Relaxed structures from a DFT study of O on P's site in GaP (F-43m)

They can include metastable forms and reference structures, such as a clean host or a free molecule. Learned potentials proposed many of the starting structures, and made any amorphous part.

A periodic cell (Ga128OP127, charge +1), relaxed in r2SCAN:
256
Lattice="-10.9039 10.9039 10.9039 10.9039 -10.9039 10.9039 10.9039 10.9039 -10.9039" pbc="T T T"
Ga 10.905 8.182 -8.177
P 6.815 6.818 -6.811
P 12.27 6.818 -6.815
P 9.536 9.542 -6.818
Ga 10.903 5.464 -5.451
Ga 10.901 10.903 -5.453
Ga 16.357 5.448 -5.45
Ga 8.177 8.182 -5.449
Ga 5.453 10.906 -5.45
P 6.807 4.095 -4.08
P 12.265 4.098 -4.089
P 4.087 6.816 -4.086
P 9.539 6.818 -4.085
P 6.814 9.542 -4.086
P 12.265 9.539 -4.089
P 4.1 12.278 -4.086
P 9.54 12.265 -4.087
P 4.088 17.716 -4.089
Ga 5.448 2.723 -2.72
Ga 10.924 2.735 -2.72
Ga 2.726 5.449 -2.725
Ga 8.18 5.455 -2.72
Ga 13.632 5.459 -2.723
Ga 5.453 8.177 -2.725
Ga 10.9 8.181 -2.718
Ga 2.732 10.906 -2.729
Ga 8.177 10.903 -2.722
Ga 5.471 13.646 -2.725
Ga 2.725 16.353 -2.725
P 1.365 1.374 -1.35
P 4.089 4.092 -1.355
P 9.543 4.082 -1.362
P 14.983 4.075 -1.371
P 1.361 6.812 -1.363
P 6.811 6.814 -1.355
P 12.265 6.815 -1.359
P 4.091 9.542 -1.363
P 9.529 9.538 -1.35
P 1.366 12.268 -1.366
P 6.817 12.269 -1.359
P 4.095 14.995 -1.362
P 1.364 17.72 -1.364
Ga 0 0.003 0.002
Ga 5.454 -0.002 0.002
Ga 10.902 0 0.003
Ga 2.725 2.742 0.02
Ga 8.179 2.724 0.005
Ga 13.628 2.677 -0.044
Ga 19.076 2.723 -0.002
Ga 10.905 5.448 0.002
Ga 16.352 5.442 -0.002
Ga 0.001 5.45 0.004
Ga 5.448 5.455 0.011
Ga 2.728 8.175 -0.007
Ga 8.161 8.177 0.02
Ga 5.453 10.902 0.004
Ga 10.9 10.902 0.002
Ga 2.73 13.626 -0.002
P 12.269 4.057 1.334
P 1.364 -1.362 1.364
P 4.091 1.365 1.366
P 9.543 1.36 1.363
P 14.987 1.354 1.356
P 1.365 4.118 1.396
P 6.813 4.089 1.366
P 17.717 4.087 1.363
P -1.36 6.815 1.371
P 4.079 6.824 1.377
P 9.538 6.811 1.366
P 14.993 6.808 1.361
P 1.361 9.541 1.355
P 6.785 9.537 1.396
P 12.264 9.539 1.364
P 4.088 12.263 1.37
P 9.538 12.268 1.363
P 1.37 14.999 1.357
P -1.36 17.722 1.365
Ga 10.906 -2.724 2.729
Ga 16.357 -2.722 2.732
Ga 2.729 -0.001 2.727
Ga 8.179 -0.002 2.725
Ga 13.627 -0.003 2.729
Ga 19.076 0.002 2.721
Ga 0.001 2.727 2.728
Ga 5.448 2.731 2.73
Ga 10.905 2.724 2.726
Ga 16.352 2.723 2.722
Ga -2.725 5.447 2.729
Ga 13.629 5.432 2.711
Ga 8.172 5.454 2.73
Ga 0.02 8.173 2.717
Ga 10.903 8.174 2.727
Ga 2.73 10.883 2.717
Ga 8.176 10.902 2.728
Ga 5.456 13.628 2.728
Ga -0.022 13.658 2.698
Ga 2.73 16.359 2.73
Ga 2.724 5.497 2.776
Ga 5.406 8.179 2.776
P 12.264 -4.089 4.093
P 4.1 -1.366 4.079
P 9.54 -1.364 4.091
P 14.992 -1.361 4.093
P 1.363 1.361 4.089
P 6.813 1.364 4.087
P 12.267 1.363 4.091
P 17.717 1.365 4.089
P -1.361 4.089 4.092
P 4.083 4.096 4.098
P 9.539 4.09 4.087
P 14.995 4.086 4.088
P -4.083 6.815 4.093
P 6.807 6.82 4.098
P 12.269 6.803 4.079
P -1.386 9.519 4.067
P 9.541 9.54 4.089
P 1.384 12.289 4.067
P 6.813 12.264 4.092
P -1.366 15.004 4.087
P 4.088 14.986 4.093
P 1.357 6.889 4.175
P 4.014 9.546 4.175
Ga -0.221 11.124 5.232
Ga 2.732 -2.723 5.45
Ga 5.453 -0.002 5.45
Ga 10.904 5.45 5.45
Ga 13.625 8.171 5.45
Ga -2.755 13.658 5.431
Ga 10.9 -5.454 5.454
Ga 16.349 -5.447 5.45
Ga 8.177 -2.73 5.453
Ga 13.628 -2.725 5.454
Ga 10.901 0.001 5.453
Ga -2.725 2.727 5.455
Ga 2.723 2.723 5.455
Ga 8.172 2.731 5.45
Ga 13.633 2.725 5.453
Ga -0.001 5.45 5.452
Ga -5.449 5.45 5.454
Ga 5.437 5.466 5.454
Ga -2.736 8.173 5.473
Ga 8.179 8.18 5.455
Ga 5.453 10.904 5.452
Ga 2.73 13.639 5.473
Ga 8.176 13.628 5.455
Ga 2.633 8.27 5.663
P 12.264 -6.816 6.817
P 4.091 -4.089 6.815
P 9.529 -4.101 6.818
P 6.814 -1.365 6.814
P 12.265 -1.362 6.817
P 4.088 1.36 6.814
P 9.536 1.366 6.814
P -4.058 4.118 6.819
P 1.365 4.091 6.819
P 6.804 4.098 6.815
P 12.268 4.088 6.814
P 9.543 6.815 6.814
P -1.279 6.889 6.811
P -4.099 9.541 6.815
P 6.812 9.538 6.818
P 4.014 12.182 6.811
P -6.819 12.268 6.819
P -1.386 12.289 6.838
P 6.785 14.961 6.819
P 4.076 6.826 6.85
O 1.586 9.317 7.039
Ga 0.21 8.269 8.087
Ga 2.633 10.693 8.087
Ga 10.903 -8.178 8.182
Ga 8.161 -5.472 8.179
Ga 5.454 -2.726 8.179
Ga 10.9 -2.733 8.175
Ga 2.724 -0.001 8.177
Ga 8.177 -0.002 8.174
Ga 0.002 2.723 8.176
Ga 5.453 2.72 8.174
Ga 10.905 2.725 8.174
Ga 2.741 5.429 8.195
Ga 8.182 5.449 8.174
Ga -2.678 5.497 8.178
Ga -5.46 8.175 8.181
Ga 5.474 8.162 8.195
Ga 10.904 8.179 8.177
Ga -8.182 10.907 8.186
Ga -2.736 10.883 8.184
Ga 8.179 10.901 8.176
Ga 5.406 13.581 8.178
P 9.538 -6.818 9.545
P 6.811 -4.096 9.542
P 4.087 -1.366 9.54
P 9.539 -1.367 9.538
P 1.36 1.36 9.542
P 6.815 1.359 9.538
P -1.355 4.096 9.536
P 9.544 4.088 9.538
P -4.076 6.823 9.533
P 1.397 6.826 9.53
P -6.816 9.542 9.544
P -1.279 9.546 9.468
P 4.076 9.506 9.53
P 9.543 9.543 9.542
P 1.357 12.182 9.468
P -4.083 12.263 9.542
P 6.807 12.258 9.536
P 4.098 4.074 9.551
P 6.829 6.805 9.551
Ga 2.726 -2.726 10.907
Ga 8.18 -2.731 10.902
Ga 5.445 0.002 10.899
Ga 10.903 0 10.892
Ga -2.724 2.731 10.902
Ga 2.721 2.72 10.907
Ga 8.171 2.732 10.894
Ga 5.454 5.448 10.908
Ga -5.443 5.455 10.902
Ga 0 5.466 10.89
Ga 10.9 5.457 10.899
Ga -8.179 8.177 10.907
Ga -2.678 8.179 10.86
Ga 2.741 8.162 10.927
Ga 8.182 8.182 10.907
Ga 5.436 10.903 10.89
P -4.058 9.537 12.238
P 9.539 -9.539 12.267
P 6.807 -1.371 12.261
P 4.085 1.359 12.269
P 9.538 1.365 12.256
P -4.088 4.089 12.267
P 1.362 4.098 12.258
P 6.816 4.087 12.269
P -6.809 6.814 12.265
P -1.355 6.82 12.26
P 4.098 6.805 12.283
P 1.365 9.538 12.266
P 6.804 9.541 12.258
Ga 5.448 -2.731 13.634
Ga 2.721 -0.002 13.631
Ga 8.148 0.021 13.602
Ga -0.003 2.731 13.625
Ga 5.44 2.732 13.625
Ga 2.721 5.449 13.636
Ga -2.724 5.454 13.626
Ga 8.171 5.462 13.625
Ga -5.433 8.177 13.614
P 4.085 -1.367 14.993
P 1.361 1.366 14.99
P 6.802 1.365 14.991
P -1.366 4.09 14.992
P 4.085 4.088 14.997
P -4.087 6.811 14.991
Ga 0 0.002 16.355
Ga 5.438 0 16.357
Ga 2.721 2.725 16.358
P 1.363 -1.362 17.718
P -1.363 1.363 17.721

A periodic cell (Ga128OP127, net moment 1 μB), relaxed in r2SCAN:
256
Lattice="-10.9039 10.9039 10.9039 10.9039 -10.9039 10.9039 10.9039 10.9039 -10.9039" pbc="T T T"
P 9.544 12.257 -9.545
Ga 8.178 10.903 -8.178
P 9.544 9.537 -6.824
P 6.812 12.268 -6.813
Ga 10.908 5.457 -5.455
Ga 8.18 8.18 -5.458
Ga 10.899 10.905 -5.453
Ga 5.448 10.91 -5.447
Ga 8.165 13.636 -5.446
Ga 5.399 16.364 -5.4
P 4.098 6.812 -4.1
P 9.54 6.817 -4.092
P 14.992 6.812 -4.089
P 6.813 9.543 -4.092
P 12.263 9.541 -4.089
P 9.532 12.27 -4.089
P 6.799 15.003 -4.078
Ga 13.633 5.446 -2.726
Ga 2.729 5.452 -2.731
Ga 8.177 5.453 -2.729
Ga 5.451 8.178 -2.729
Ga 10.897 8.182 -2.726
Ga 2.722 10.905 -2.723
Ga 8.157 10.922 -2.725
Ga 5.399 13.681 -2.718
P 6.822 1.371 -1.365
P 12.267 1.363 -1.365
P 4.088 4.088 -1.366
P 9.545 4.094 -1.366
P 15.002 4.078 -1.365
P 1.364 6.812 -1.36
P 6.814 6.816 -1.365
P 12.268 6.818 -1.365
P 4.088 9.541 -1.363
P 9.529 9.552 -1.365
P 6.783 12.297 -1.365
P 4.004 15.07 -1.359
Ga 5.462 0.012 0.009
Ga 2.725 2.726 0.001
Ga 8.183 2.732 -0.002
Ga 13.632 2.724 -0.001
Ga 19.084 2.719 0.003
Ga 16.355 5.448 0.001
Ga -0.007 5.452 0.005
Ga 5.45 5.453 -0.003
Ga 10.906 5.455 -0.001
Ga 2.726 8.178 0.002
Ga 8.175 8.181 -0.001
Ga 0.001 10.905 -0.002
Ga 5.449 10.909 0
Ga 10.899 10.904 0.001
Ga 2.723 13.637 -0.001
Ga 8.17 13.633 0.003
Ga 5.435 16.37 0.006
Ga 0.013 21.792 0.006
P 1.365 15.07 1.28
P 1.383 -1.352 1.374
P 6.82 -1.36 1.367
P 12.266 -1.361 1.365
P 4.091 1.369 1.367
P 9.541 1.362 1.359
P 14.995 1.364 1.365
P 1.359 4.088 1.364
P 6.813 4.091 1.359
P 12.268 4.089 1.361
P 17.717 4.086 1.366
P -1.375 6.812 1.374
P 4.09 6.815 1.365
P 9.54 6.817 1.361
P 1.361 9.541 1.364
P 6.814 9.544 1.365
P 4.085 12.272 1.36
P 9.536 12.266 1.366
P 6.804 14.997 1.359
Ga 5.463 -2.717 2.738
Ga 2.733 0.012 2.738
Ga 8.182 0.001 2.727
Ga 13.63 0.002 2.729
Ga -0.005 2.724 2.727
Ga 5.451 2.731 2.727
Ga 10.905 2.722 2.72
Ga 16.352 2.73 2.733
Ga 2.722 5.453 2.725
Ga 8.173 5.454 2.72
Ga 13.626 5.454 2.727
Ga -0.005 8.178 2.727
Ga 5.453 8.18 2.729
Ga 10.905 8.175 2.727
Ga -2.723 10.91 2.724
Ga 2.724 10.909 2.724
Ga 8.181 10.901 2.733
Ga 5.45 13.631 2.726
Ga 0.007 13.681 2.675
Ga -2.676 16.364 2.675
Ga 2.73 16.37 2.711
Ga 0.013 19.087 2.711
P 6.822 -4.091 4.098
P 12.267 -4.091 4.089
P 4.091 -1.36 4.096
P 9.541 -1.367 4.088
P 14.995 -1.362 4.09
P 1.359 1.372 4.098
P 6.81 1.359 4.086
P 12.266 1.367 4.094
P -1.371 4.089 4.093
P 4.084 4.091 4.088
P 9.529 4.078 4.073
P 14.984 4.095 4.099
P -4.121 6.812 4.119
P 1.359 6.816 4.089
P 6.818 6.815 4.094
P 12.262 6.811 4.093
P -1.368 9.543 4.088
P 4.089 9.544 4.09
P 9.546 9.534 4.099
P -4.089 12.268 4.088
P 1.359 12.297 4.058
P 6.815 12.265 4.09
P -1.354 15.003 4.075
P 4.084 14.997 4.08
P -4.06 17.716 4.058
P 1.365 17.722 4.084
Ga 10.905 -0.007 5.448
Ga 8.171 2.72 5.446
Ga 10.885 5.434 5.434
Ga 5.444 5.454 5.448
Ga 0 10.922 5.433
Ga -2.721 13.636 5.44
Ga 2.727 13.633 5.445
Ga 2.725 -2.726 5.452
Ga 8.183 -2.729 5.459
Ga 13.632 -2.728 5.451
Ga 5.451 0.001 5.457
Ga 2.722 2.732 5.459
Ga 13.624 2.735 5.462
Ga -0.004 5.453 5.453
Ga -2.734 8.18 5.455
Ga 2.723 8.181 5.451
Ga 8.186 8.173 5.462
Ga 13.627 8.177 5.459
Ga -5.454 10.903 5.453
Ga 5.457 10.901 5.457
Ga 10.911 10.852 5.503
Ga 8.183 13.618 5.458
Ga 5.452 16.352 5.451
P 9.545 -4.092 6.82
P 6.813 -1.367 6.817
P 12.268 -1.366 6.816
P 9.529 1.347 6.805
P 4.084 1.362 6.817
P 14.984 1.372 6.821
P 1.359 4.094 6.82
P 6.798 4.078 6.805
P 12.236 4.09 6.816
P -1.367 6.817 6.815
P 4.085 6.817 6.816
P 9.541 6.785 6.816
P -4.1 9.537 6.82
P 6.823 9.534 6.821
P 1.359 9.552 6.804
P -6.82 12.257 6.82
P -1.364 12.27 6.808
P 4.09 12.266 6.812
P 9.55 12.252 6.826
P -4.087 14.993 6.808
P 1.363 14.993 6.812
P 6.817 14.986 6.815
P 14.908 6.819 6.893
P 12.269 9.458 6.893
Ga 10.908 -8.182 8.184
Ga 8.177 -5.455 8.179
Ga 5.45 -2.729 8.179
Ga 10.906 -2.728 8.182
Ga 2.721 -0.001 8.179
Ga 8.173 -0.007 8.181
Ga -0.004 2.727 8.179
Ga 5.444 2.722 8.18
Ga 10.885 2.707 8.161
Ga 8.158 5.434 8.161
Ga -2.731 5.457 8.184
Ga 2.723 5.455 8.182
Ga -5.469 8.183 8.193
Ga -0.001 8.182 8.173
Ga 5.451 8.175 8.181
Ga -8.174 10.888 8.193
Ga -2.729 10.905 8.175
Ga 2.725 10.904 8.175
Ga 8.228 10.852 8.186
Ga -5.452 13.628 8.175
Ga 0 13.63 8.175
Ga 5.469 13.61 8.179
Ga 13.412 5.539 8.265
Ga 10.989 7.961 8.265
O 11.95 6.5 9.226
P 9.54 -6.818 9.543
P 6.814 -4.091 9.542
P 4.09 -1.361 9.541
P 9.54 -1.366 9.544
P 1.359 1.363 9.542
P 6.818 1.367 9.541
P 12.262 1.366 9.538
P -1.367 4.089 9.543
P 4.085 4.089 9.544
P 9.541 4.09 9.511
P -4.096 6.818 9.544
P 1.359 6.818 9.544
P 6.817 6.811 9.538
P -1.365 9.541 9.538
P 4.088 9.541 9.541
P 9.617 9.458 9.545
P 6.844 12.236 9.539
P -9.539 12.261 9.544
P -6.805 9.552 9.562
Ga 10.989 5.539 10.688
Ga 2.726 -2.724 10.904
Ga 8.175 -2.728 10.907
Ga 5.453 0.002 10.906
Ga 2.723 2.724 10.907
Ga 8.186 2.735 10.9
Ga -0.001 5.447 10.909
Ga 5.451 5.454 10.901
Ga -8.173 8.183 10.91
Ga -2.727 8.178 10.904
Ga 2.725 8.18 10.906
Ga 8.183 8.177 10.903
Ga -0.001 10.903 10.901
Ga 5.456 10.902 10.904
P 9.617 6.819 12.184
P 4.088 -4.09 12.267
P 1.361 -1.362 12.267
P 6.814 -1.362 12.271
P 4.089 1.364 12.271
P 9.546 1.372 12.26
P 1.359 4.078 12.278
P 6.823 4.095 12.26
P -6.805 6.836 12.278
P -1.365 6.812 12.268
P 4.088 6.814 12.268
P 6.819 9.538 12.264
Ga 8.157 -5.451 13.648
Ga 5.449 -2.727 13.635
Ga 2.724 -0.002 13.635
Ga 0 2.707 13.648
Ga 5.457 2.73 13.628
Ga -2.729 5.448 13.631
Ga 2.725 5.448 13.631
Ga 0 8.175 13.629
Ga 5.456 8.177 13.628
P 4.085 -1.366 14.998
P 1.359 1.332 15.023
P -1.364 4.082 14.997
P 4.09 4.086 14.992
Ga 5.469 5.453 16.337
Ga 2.727 2.719 16.359
Ga 0 5.449 16.357
P 1.363 4.086 17.719

A periodic cell (Ga128OP127, charge -1), relaxed in r2SCAN:
256
Lattice="-10.9039 10.9039 10.9039 10.9039 -10.9039 10.9039 10.9039 10.9039 -10.9039" pbc="T T T"
P 9.549 9.536 -6.838
P 6.81 12.267 -6.811
Ga 8.19 8.179 -5.471
Ga 13.623 8.178 -5.467
Ga 5.452 10.896 -5.453
Ga 8.163 13.635 -5.443
Ga 5.377 16.362 -5.377
P 6.832 4.103 -4.101
P 4.105 6.811 -4.106
P 9.552 6.819 -4.1
P 14.984 6.809 -4.1
P 6.822 9.533 -4.097
P 9.535 12.266 -4.09
P 6.794 14.993 -4.073
P 3.972 17.691 -3.974
Ga 5.465 2.75 -2.732
Ga 13.63 5.445 -2.73
Ga 8.191 5.461 -2.732
Ga 5.46 8.171 -2.731
Ga 10.907 8.182 -2.729
Ga 2.724 10.885 -2.726
Ga 8.171 10.905 -2.726
Ga 5.422 13.633 -2.72
P 1.366 1.366 -1.358
P 6.831 1.395 -1.366
P 12.268 1.363 -1.364
P 4.092 4.1 -1.362
P 9.554 4.099 -1.365
P 14.997 4.081 -1.365
P 6.824 6.815 -1.362
P 12.269 6.815 -1.364
P 4.095 9.528 -1.361
P 9.54 9.543 -1.362
P 6.799 12.266 -1.361
P 4.044 14.986 -1.351
Ga 2.442 19.243 -0.282
Ga -0.029 0.035 0.036
Ga 5.47 0.039 0.003
Ga 10.899 0.002 -0.001
Ga 2.721 2.733 -0.003
Ga 8.19 2.744 0.001
Ga 13.631 2.723 0.004
Ga 5.458 5.456 0.005
Ga 10.911 5.456 0.007
Ga 16.34 5.456 0.006
Ga 2.733 8.169 0.009
Ga 8.189 8.173 0.009
Ga 13.62 8.179 0.007
Ga -0.002 10.885 0
Ga 5.461 10.885 0.009
Ga 2.733 13.586 0.009
Ga 8.156 13.636 0.006
Ga 5.378 16.395 0
P -1.25 17.691 1.248
P 3.921 17.816 1.197
P 1.373 14.986 1.319
P 6.774 15.011 1.347
P 6.802 -1.357 1.355
P 1.363 -1.282 1.394
P -1.382 1.406 1.381
P 4.094 1.387 1.369
P 9.538 1.366 1.366
P 14.999 1.359 1.363
P 1.362 4.1 1.368
P 6.824 4.1 1.37
P 12.269 4.086 1.37
P 17.703 4.099 1.371
P -1.382 6.811 1.381
P 4.107 6.818 1.383
P 9.551 6.815 1.375
P 14.979 6.816 1.374
P 1.363 9.528 1.37
P 6.83 9.532 1.378
P 4.098 12.238 1.373
P 9.529 12.269 1.371
Ga 2.727 0.039 2.746
Ga 8.168 -0.004 2.722
Ga 13.633 -0.014 2.714
Ga 19.081 0.007 2.723
Ga 5.454 2.74 2.729
Ga 10.9 2.728 2.736
Ga 16.349 2.731 2.736
Ga -0.008 2.75 2.74
Ga 2.729 5.456 2.734
Ga 8.184 5.455 2.745
Ga 13.615 5.456 2.747
Ga -0.007 8.171 2.735
Ga -2.728 10.896 2.728
Ga 2.733 10.885 2.737
Ga 0.004 13.633 2.698
Ga 5.45 13.628 2.725
Ga -2.653 16.362 2.653
Ga 2.724 16.395 2.654
Ga 0.022 19.092 2.682
Ga 5.486 8.168 2.762
Ga 10.912 8.176 2.751
Ga 8.193 10.89 2.753
P 4.071 15.012 4.05
P -4.044 17.712 4.043
P 4.08 -1.357 4.078
P 9.53 -1.378 4.074
P 15 -1.373 4.08
P 12.261 1.336 4.074
P 1.358 1.395 4.107
P 6.81 1.363 4.086
P -1.377 4.103 4.107
P 4.094 4.1 4.099
P 9.545 4.094 4.104
P 14.98 4.086 4.104
P -4.137 6.808 4.136
P 1.362 6.815 4.1
P 6.867 6.824 4.143
P 12.261 6.809 4.119
P -1.372 9.533 4.097
P 4.103 9.532 4.106
P 9.556 9.529 4.126
P -4.087 12.267 4.086
P 1.363 12.266 4.075
P 6.817 12.265 4.093
P -1.349 14.993 4.07
P 1.364 17.722 4.065
Ga 8.141 -2.737 5.417
Ga 13.634 -2.734 5.442
Ga -0.003 0.002 5.441
Ga 5.446 -0.004 5.444
Ga 10.897 -0.026 5.439
Ga 8.174 2.724 5.449
Ga 13.622 2.692 5.436
Ga -0.002 10.905 5.447
Ga -2.718 13.635 5.438
Ga 2.73 13.636 5.431
Ga 0.012 16.359 5.435
Ga 5.44 16.353 5.428
Ga 2.726 2.744 5.466
Ga -0.008 5.461 5.467
Ga 5.469 5.455 5.46
Ga 10.866 5.477 5.507
Ga -2.747 8.179 5.466
Ga 2.733 8.173 5.465
Ga 13.613 8.183 5.498
Ga 5.477 10.89 5.469
Ga 10.928 10.854 5.519
Ga 8.185 13.618 5.461
Ga 8.287 8.132 5.563
P 12.263 -6.807 6.811
P 9.519 -4.088 6.795
P 1.362 -1.36 6.808
P 6.799 -1.378 6.806
P 12.266 -1.379 6.809
P 9.52 1.32 6.795
P 14.987 1.346 6.814
P 4.09 1.366 6.814
P 12.226 4.015 6.771
P 1.359 4.099 6.83
P 6.828 4.094 6.821
P -1.376 6.819 6.828
P 4.1 6.815 6.827
P -4.114 9.536 6.825
P 1.362 9.543 6.816
P 6.85 9.529 6.831
P -6.799 12.31 6.798
P -1.366 12.266 6.81
P 4.095 12.269 6.805
P 1.365 14.99 6.806
P 6.808 14.993 6.803
P 12.284 9.493 6.912
P 9.717 6.885 6.993
Ga 8.232 5.477 8.141
Ga 10.911 -8.178 8.187
Ga 8.168 -5.452 8.171
Ga 13.635 -5.449 8.169
Ga 5.438 -2.736 8.173
Ga 10.893 -2.736 8.169
Ga 2.723 0.002 8.175
Ga 8.163 -0.026 8.172
Ga -0.006 2.725 8.181
Ga 5.46 2.728 8.176
Ga 10.878 2.672 8.154
Ga -2.745 5.455 8.191
Ga 2.731 5.456 8.187
Ga -5.498 8.188 8.202
Ga -0.005 8.182 8.183
Ga 5.475 8.176 8.188
Ga -8.144 10.938 8.151
Ga -2.739 10.906 8.177
Ga 2.732 10.907 8.174
Ga 8.243 10.854 8.204
Ga 0.001 13.629 8.173
Ga 5.466 13.617 8.178
Ga 13.43 5.354 8.258
Ga 11.474 8.06 8.75
O 11.993 6.102 9.269
P 9.535 -6.807 9.539
P 6.804 -4.093 9.54
P 12.265 -4.091 9.541
P 4.078 -1.371 9.54
P 9.533 -1.379 9.541
P 6.798 1.336 9.537
P 12.261 1.338 9.537
P 1.36 1.363 9.543
P 9.496 4.015 9.502
P -1.374 4.086 9.544
P 4.094 4.086 9.544
P -4.115 6.818 9.544
P 1.36 6.815 9.545
P 6.844 6.809 9.537
P -1.372 9.544 9.542
P 4.097 9.544 9.537
P -6.786 9.621 9.543
P 6.843 12.25 9.537
P 9.636 9.493 9.56
Ga 10.983 5.354 10.706
Ga 8.164 -8.161 10.907
Ga 10.893 -5.449 10.911
Ga 8.166 -2.734 10.91
Ga -0.006 0.003 10.912
Ga 5.438 -0.014 10.908
Ga 2.728 2.723 10.907
Ga 8.16 2.692 10.898
Ga -0.005 5.445 10.906
Ga 5.471 5.456 10.891
Ga -2.743 8.178 10.899
Ga 2.731 8.179 10.896
Ga 8.222 8.183 10.889
Ga 5.469 10.902 10.902
P 1.358 -1.36 12.277
P 6.805 -1.373 12.276
P 9.538 1.346 12.263
P 4.087 1.359 12.275
P 1.359 4.081 12.272
P 6.828 4.086 12.255
P -1.376 6.809 12.26
P 4.098 6.816 12.255
P 1.36 9.533 12.257
P 6.835 9.534 12.258
Ga -5.548 8.174 13.535
Ga 5.437 -2.728 13.649
Ga 2.722 -0.002 13.649
Ga -0.002 2.713 13.646
Ga 5.46 2.731 13.624
Ga -2.752 5.449 13.62
Ga 2.73 5.456 13.616
Ga -0.007 8.168 13.618
Ga 5.469 8.176 13.616
Ga 8.145 -5.446 13.66
P -4.146 6.825 14.937
P 4.078 -1.37 15.015
P 1.357 1.346 15.023
P -1.377 4.089 14.988
P 4.095 4.099 14.979
P 1.361 6.811 14.984
Ga 2.727 2.743 16.344
Ga -0.009 5.451 16.348
Ga 5.48 5.458 16.325
Ga 5.447 0.007 16.357
P -1.351 1.356 17.733
